Relaxed structures: P42/mnm IrO2(110) on Fm-3m ThP(100)

4 cells of IrO2(110) on 5 of ThP(100), with [1-1-2] along [01-3]; the film is strained by +3.6% and +3.5% in the plane and −1.4% along its normal. The learned potential PET-MAD placed the film on the substrate, for up to three pairs of terminations. DFT then relaxed up to 6 Å on each side of the interface, with the rest of the substrate held and the rest of the film rigid, and the same atoms of each slab alone.

The interface (32 Ir, 64 O, 20 P and 20 Th atoms), relaxed in r2SCAN+rVV10:
136
Lattice="4.1397 8.2794 0 -8.2794 4.1397 0 0 0 35.84" pbc="T T F"
P -8.27 4.136 6.754
P -4.13 4.136 6.754
P 0.01 4.136 6.754
P -4.13 8.276 6.754
P 0.01 8.276 6.754
Th -2.062 2.066 6.96
Th -6.202 6.206 6.96
Th -2.062 6.206 6.96
Th 2.078 6.206 6.96
Th -2.062 10.346 6.96
P -2.067 2.07 9.736
Th -8.277 4.141 9.747
Th -4.137 4.141 9.747
Th 0.003 4.141 9.747
P -6.207 6.209 9.736
P -2.067 6.209 9.736
P 2.072 6.209 9.736
Th -4.137 8.28 9.747
Th 0.003 8.28 9.747
P -2.067 10.349 9.736
Th -2.069 6.21 12.551
Th -2.086 2.063 12.654
P -4.143 4.161 12.702
P 0.005 8.257 12.702
Th -2.051 10.355 12.654
P -8.278 4.139 12.771
P 0.026 4.112 12.755
Th -6.171 6.22 12.776
Th 2.033 6.2 12.777
P -4.164 8.308 12.756
P -2.067 6.206 15.206
P -2.278 1.964 15.355
P -1.863 10.445 15.358
P 1.862 6.143 15.772
P -6.01 6.271 15.765
Th -4.139 12.413 15.875
Th -0.041 3.951 16.069
Th -3.863 4.26 16.142
Th -4.107 8.468 16.076
Th -0.282 8.15 16.157
O -0.455 1.532 17.433
O -1.757 4.527 17.398
O -2.392 7.87 17.4
O -3.697 10.861 17.43
O 0.843 3.772 18.251
O -4.013 5.498 18.31
Ir 1.581 5.749 18.324
Ir -5.733 6.65 18.319
O -0.139 6.901 18.318
O -4.995 8.627 18.256
O -6.386 4.697 18.499
O 2.238 7.698 18.522
O -2.965 2.431 18.603
Ir -4.744 3.54 18.649
Ir -2.077 6.197 18.604
O -1.181 9.965 18.607
Ir -1.097 3.067 18.663
Ir 0.603 8.86 18.675
Ir -3.053 9.329 18.665
Ir -4.144 12.407 18.703
O -0.477 1.56 19.826
O -1.606 4.644 19.785
O -2.557 7.747 19.786
O -3.68 10.831 19.827
O 1.505 5.657 20.406
O -5.681 6.726 20.404
O -4.429 3.72 20.581
O 0.217 8.647 20.582
Ir 2.051 4.121 21.64
Ir -0.53 1.535 21.735
O -2.226 2.671 21.708
O 0.127 3.481 21.689
O -7.104 4.513 21.699
Ir -1.577 4.636 21.715
Ir -5.175 5.184 21.684
O -3.261 5.82 21.712
O -0.919 6.559 21.719
Ir 0.994 7.195 21.685
Ir -2.603 7.745 21.715
O 2.925 7.87 21.694
O -4.306 8.901 21.686
O -1.956 9.709 21.717
Ir -0.022 10.328 21.719
Ir -3.649 10.849 21.735
O -4.677 3.602 22.874
O 1.533 5.672 22.874
O -5.712 6.707 22.874
O 0.498 8.777 22.874
O -0.539 1.534 23.644
O -1.574 4.638 23.644
O -2.608 7.743 23.644
O -3.643 10.848 23.644
O -2.981 2.445 24.83
Ir -1.056 3.085 24.828
Ir -4.679 3.605 24.831
O 0.867 3.728 24.836
O -6.378 4.763 24.836
O -4.015 5.55 24.83
Ir 1.531 5.675 24.831
Ir -2.091 6.189 24.828
Ir -5.714 6.71 24.831
O -0.168 6.833 24.836
O 2.194 7.62 24.83
Ir 4.119 8.259 24.828
O -5.05 8.655 24.83
Ir 0.496 8.779 24.831
Ir -3.126 9.294 24.828
O -1.203 9.937 24.836
O -0.545 1.531 25.993
O -1.58 4.635 25.993
O -2.615 7.74 25.993
O -3.649 10.845 25.993
O -4.679 3.608 26.765
O 1.531 5.678 26.765
O -5.714 6.713 26.765
O 0.496 8.783 26.765
Ir -0.538 1.541 27.898
Ir -1.573 4.646 27.898
Ir -2.607 7.751 27.898
Ir -3.642 10.855 27.898
O -2.228 2.7 28.028
O 0.118 3.482 28.027
Ir 2.051 4.126 27.99
O -7.126 4.517 28.027
Ir -5.193 5.161 27.99
O -3.263 5.805 28.028
O -0.916 6.587 28.027
Ir 1.017 7.231 27.99
O 2.947 7.874 28.028
O -4.298 8.909 28.028
O -1.951 9.691 28.027
Ir -0.018 10.336 27.99
O -4.675 3.609 29.095
O 1.535 5.679 29.095
O -5.71 6.714 29.095
O 0.5 8.784 29.095

The strained slab of P42/mnm IrO2(110) alone (32 Ir and 64 O atoms), relaxed in r2SCAN+rVV10:
96
Lattice="4.1397 8.2794 0 -8.2794 4.1397 0 0 0 25.6" pbc="T T F"
O -0.534 1.535 6.973
O -1.568 4.64 6.973
O -2.603 7.744 6.972
O -3.638 10.849 6.973
O -2.979 2.445 8.09
Ir -1.051 3.087 8.104
O 0.877 3.73 8.09
O -6.368 4.765 8.09
O -4.014 5.549 8.09
Ir -2.086 6.192 8.104
O -0.158 6.835 8.09
O 2.195 7.619 8.09
Ir 4.123 8.262 8.104
O -5.049 8.654 8.09
Ir -3.121 9.296 8.104
O -1.193 9.939 8.09
Ir -4.673 3.605 8.182
Ir 1.536 5.675 8.182
Ir -5.708 6.71 8.182
Ir 0.501 8.779 8.182
O -0.534 1.534 9.298
O -1.569 4.639 9.299
O -2.604 7.744 9.299
O -3.639 10.848 9.299
O -4.676 3.603 10.082
O 1.533 5.672 10.082
O -5.711 6.707 10.082
O 0.498 8.777 10.082
Ir -0.535 1.534 11.234
O -2.228 2.694 11.234
O 0.123 3.478 11.235
Ir 2.052 4.12 11.245
O -7.122 4.513 11.235
Ir -1.57 4.639 11.234
Ir -5.192 5.155 11.245
O -3.263 5.799 11.234
O -0.912 6.582 11.235
Ir 1.017 7.225 11.245
Ir -2.605 7.743 11.234
O 2.947 7.869 11.234
O -4.298 8.904 11.234
O -1.947 9.687 11.235
Ir -0.018 10.33 11.245
Ir -3.64 10.848 11.234
O -4.675 3.603 12.414
O 1.535 5.672 12.414
O -5.71 6.707 12.414
O 0.5 8.777 12.414
O -0.536 1.534 13.184
O -1.571 4.639 13.184
O -2.606 7.743 13.184
O -3.641 10.848 13.184
O -2.978 2.445 14.371
Ir -1.054 3.085 14.368
Ir -4.677 3.605 14.371
O 0.869 3.728 14.377
O -6.376 4.763 14.377
O -4.013 5.55 14.371
Ir 1.533 5.675 14.371
Ir -2.089 6.19 14.368
Ir -5.712 6.71 14.371
O -0.166 6.833 14.377
O 2.197 7.62 14.371
Ir 4.121 8.26 14.368
O -5.048 8.655 14.371
Ir 0.498 8.78 14.371
Ir -3.123 9.294 14.368
O -1.201 9.938 14.377
O -0.542 1.531 15.534
O -1.577 4.636 15.534
O -2.612 7.74 15.534
O -3.647 10.845 15.534
O -4.676 3.608 16.306
O 1.533 5.678 16.306
O -5.712 6.713 16.306
O 0.498 8.783 16.306
Ir -0.535 1.541 17.439
Ir -1.57 4.646 17.439
Ir -2.605 7.751 17.439
Ir -3.64 10.856 17.439
Ir 2.054 4.127 17.531
Ir -5.191 5.161 17.531
Ir 1.019 7.231 17.531
Ir -0.016 10.336 17.531
O -2.226 2.7 17.569
O 0.121 3.482 17.568
O -7.124 4.517 17.568
O -3.261 5.805 17.569
O -0.914 6.587 17.568
O 2.949 7.875 17.569
O -4.296 8.91 17.569
O -1.949 9.692 17.568
O -4.672 3.61 18.636
O 1.537 5.679 18.636
O -5.707 6.714 18.636
O 0.502 8.784 18.636
